Relaxed crystal structures

Mg5FeO6 (C2/m), relaxed in r2SCAN+U:
{"group": "C2/m", "cell": {"a": 5.2, "b": 8.928, "c": 5.198, "beta": 109.75}, "sites": [["Fe", "2b", 0, 0.5, 0], ["Mg", "2c", 0, 0, 0.5], ["Mg", "4h", 0, 0.6657, 0.5], ["Mg", "4g", 0, 0.1668, 0], ["O", "4i", 0.2433, 0, 0.2572], ["O", "8j", 0.254, 0.3312, 0.2526]]}

FeB4O7 (Fdd2), relaxed in r2SCAN+U:
{"group": "Fdd2", "cell": {"a": 4.356, "b": 23.359, "c": 7.301}, "sites": [["Fe", "8a", 0, 0, 0.5755], ["O", "8a", 0, 0, 0.018], ["O", "16b", 0.0832, 0.9022, 0.0793], ["O", "16b", 0.1507, 0.9395, 0.766], ["O", "16b", 0.643, 0.9346, 0.8951], ["B", "16b", 0.9664, 0.9435, 0.9279], ["B", "16b", 0.9369, 0.908, 0.2688]]}
